Relaxed surfaces of YTa3C4 (R-3m)

Miller indices refer to the conventional cell with roughly a = 3.2 Å, c = 31.9 Å. A slab's termination, or an adsorbate's site, needn't be the most stable one. Unless it was free, the lattice is the bulk crystal's, which may come from another functional.

A (01-18) slab (20 C, 15 Ta and 5 Y atoms), relaxed in PBEsol:
40
Lattice="3.1996 0 0 0 12.9876 0 0 0 24.7118" pbc="T T F"
C 0 3.243 7.628
Y 1.6 5.185 7.633
C 0 0.161 7.801
Ta 1.6 1.754 7.875
C 0 7.043 7.879
C 0 10.068 7.876
Ta 1.6 11.61 8.028
Ta 1.6 8.529 8.072
C 1.6 1.722 9.92
Y 0 3.582 10.049
Ta 0 0.193 10.116
C 1.6 5.387 10.09
Ta 0 6.839 10.125
C 1.6 8.481 10.124
C 1.6 11.624 10.085
Ta 0 10.076 10.196
C 0 0.138 12.273
C 0 6.881 12.319
Ta 1.6 11.597 12.311
Y 1.6 1.952 12.356
C 0 3.766 12.439
Ta 1.6 5.294 12.4
Ta 1.6 8.446 12.356
C 0 10.01 12.393
Ta 0 6.815 14.516
Ta 0 3.711 14.595
C 1.6 5.267 14.627
C 1.6 8.41 14.588
Ta 0 10.053 14.587
C 1.6 11.504 14.622
Y 0 0.321 14.663
C 1.6 2.182 14.792
Ta 1.6 8.362 16.64
Ta 1.6 5.281 16.683
Ta 1.6 2.149 16.836
C 0 6.823 16.835
C 0 9.848 16.833
C 0 3.742 16.911
C 0 0.661 17.084
Y 1.6 11.707 17.079

A (0 1 -1 11) slab (48 C, 36 Ta and 12 Y atoms), relaxed in PBEsol:
96
Lattice="6.3993 0 0 1.5998 14.7413 0 0 0 27.346" pbc="T T F"
Y 6.405 0.509 7.563
C 1.561 1.998 8.093
C 4.845 1.997 8.098
Ta 3.203 3.332 8.473
Ta 6.403 3.457 8.512
C 1.6 4.92 8.539
C 4.801 4.923 8.522
Ta 3.203 6.383 8.915
Ta 6.401 6.422 8.918
C 1.599 7.936 8.912
C 4.804 7.934 8.914
Ta 3.202 9.47 9.222
Ta 6.399 9.479 9.225
C 1.603 10.975 9.18
C 4.801 10.969 9.184
Y 3.213 12.828 9.496
Y 6.391 12.834 9.5
C 1.603 14.658 9.88
C 4.8 14.653 10.032
Ta 1.645 1.372 10.192
Ta 4.759 1.368 10.182
C 3.203 2.977 10.503
C 6.4 2.998 10.522
Ta 1.623 4.539 10.824
Ta 4.782 4.534 10.821
C 3.201 6.086 10.956
C 6.401 6.083 10.954
Ta 1.605 7.612 11.219
Ta 4.796 7.61 11.219
C 3.201 9.147 11.241
C 6.401 9.148 11.244
Y 1.6 10.978 11.64
Y 4.801 10.971 11.641
C 6.399 12.747 11.944
C 3.202 12.742 11.952
Ta 1.601 14.251 12.133
Ta 4.805 14.214 12.171
C 1.588 1.053 12.435
C 4.814 1.055 12.435
Ta 3.201 2.589 12.658
Ta 6.396 2.616 12.686
C 1.596 4.125 12.983
C 4.805 4.127 12.983
Ta 3.2 5.695 13.158
Ta 6.404 5.706 13.177
C 1.598 7.223 13.33
C 4.803 7.224 13.328
Y 3.199 9.013 13.674
Y 6.4 9.011 13.672
C 1.602 10.8 14.016
C 4.796 10.799 14.018
Ta 3.195 12.317 14.169
Ta 6.399 12.329 14.188
C 1.604 13.899 14.363
C 4.794 13.897 14.363
Ta 1.603 0.667 14.66
Ta 4.799 0.693 14.688
C 3.185 2.227 14.911
C 6.412 2.229 14.912
Ta 1.598 3.773 15.213
Ta 4.794 3.81 15.175
C 3.2 5.277 15.402
C 6.397 5.282 15.394
Y 1.6 7.046 15.706
Y 4.798 7.052 15.705
C 3.198 8.875 16.102
C 6.398 8.877 16.105
Ta 1.595 10.412 16.127
Ta 4.803 10.414 16.127
C 3.198 11.941 16.392
C 6.398 11.937 16.39
Ta 1.577 13.484 16.522
Ta 4.817 13.489 16.525
C 1.599 0.285 16.824
C 4.796 0.305 16.843
Ta 3.24 1.914 17.164
Ta 6.354 1.91 17.154
C 4.799 3.371 17.315
C 1.597 3.365 17.466
Y 3.208 5.19 17.846
Y 6.386 5.196 17.85
Ta 3.2 8.545 18.121
Ta 6.397 8.553 18.124
C 1.596 7.049 18.166
C 4.797 7.054 18.162
C 1.6 10.088 18.434
C 4.795 10.089 18.432
Ta 3.198 11.602 18.428
Ta 6.396 11.64 18.431
C 1.599 13.103 18.807
C 4.798 13.101 18.824
Ta 3.196 14.566 18.834
Ta 6.396 14.692 18.873
C 3.154 1.285 19.248
C 6.438 1.284 19.253
Y 1.594 2.773 19.783

A (01-15) slab (40 C, 30 Ta and 10 Y atoms), relaxed in PBEsol:
80
Lattice="6.3993 0 0 1.5998 11.6364 0 0 0 28.0169" pbc="T T F"
Y 1.599 11.124 7.237
C 3.134 9.579 7.808
C 6.466 9.574 7.801
Ta 4.796 8.295 8.345
Ta 1.6 8.217 8.395
C 3.207 6.71 8.629
C 6.393 6.71 8.652
Ta 1.597 5.263 9.158
Ta 4.802 5.288 9.153
C 3.199 3.741 9.298
C 6.399 3.764 9.301
C 6.4 0.777 9.493
Ta 1.606 2.296 9.766
Ta 4.792 2.305 9.763
C 3.199 0.853 9.954
Y 3.22 10.644 9.991
Y 6.377 10.647 9.989
C 4.799 8.743 10.342
C 1.599 8.735 10.39
Ta 3.199 7.266 10.876
Ta 6.399 7.275 10.879
C 1.6 5.727 11.164
C 4.799 5.732 11.162
Ta 3.202 4.228 11.597
Ta 6.396 4.216 11.558
C 1.592 2.654 11.805
C 4.806 2.655 11.804
Ta 3.2 1.063 12.125
Ta 6.398 1.08 12.227
C 3.193 11.278 12.424
C 6.406 11.278 12.421
Y 1.6 9.473 12.695
Y 4.799 9.473 12.696
C 3.199 7.653 12.984
C 6.399 7.652 12.986
Ta 1.595 6.169 13.346
Ta 4.802 6.169 13.341
C 3.201 4.616 13.728
C 6.398 4.612 13.724
Ta 1.6 3.069 14.008
Ta 4.799 3.069 14.008
C 3.201 1.525 14.293
C 6.398 1.522 14.289
Ta 3.204 11.605 14.671
Ta 6.397 11.605 14.676
C 1.6 10.121 15.033
C 4.8 10.122 15.031
Y 3.2 8.3 15.322
Y 6.399 8.301 15.321
C 1.607 6.496 15.593
C 4.793 6.496 15.596
Ta 3.2 5.057 15.79
Ta 6.399 5.075 15.892
C 1.607 3.484 16.212
C 4.793 3.483 16.213
Ta 6.397 1.91 16.42
Ta 3.202 1.922 16.459
C 1.6 0.411 16.853
C 4.8 0.405 16.855
Ta 1.6 10.508 17.141
Ta 4.8 10.499 17.138
C 3.2 9.039 17.627
C 6.399 9.031 17.675
Y 1.579 7.13 18.026
Y 4.822 7.127 18.028
C 6.4 5.285 18.063
Ta 1.593 3.841 18.251
Ta 4.807 3.833 18.253
C 3.199 5.361 18.524
C 3.2 2.373 18.716
C 6.4 2.397 18.719
Ta 4.797 0.849 18.864
Ta 1.602 0.875 18.859
C 1.593 11.064 19.388
C 4.806 11.064 19.365
Ta 3.199 9.557 19.622
Ta 6.403 9.479 19.671
C 1.665 8.195 20.209
C 4.732 8.199 20.216
Y 3.2 6.65 20.78
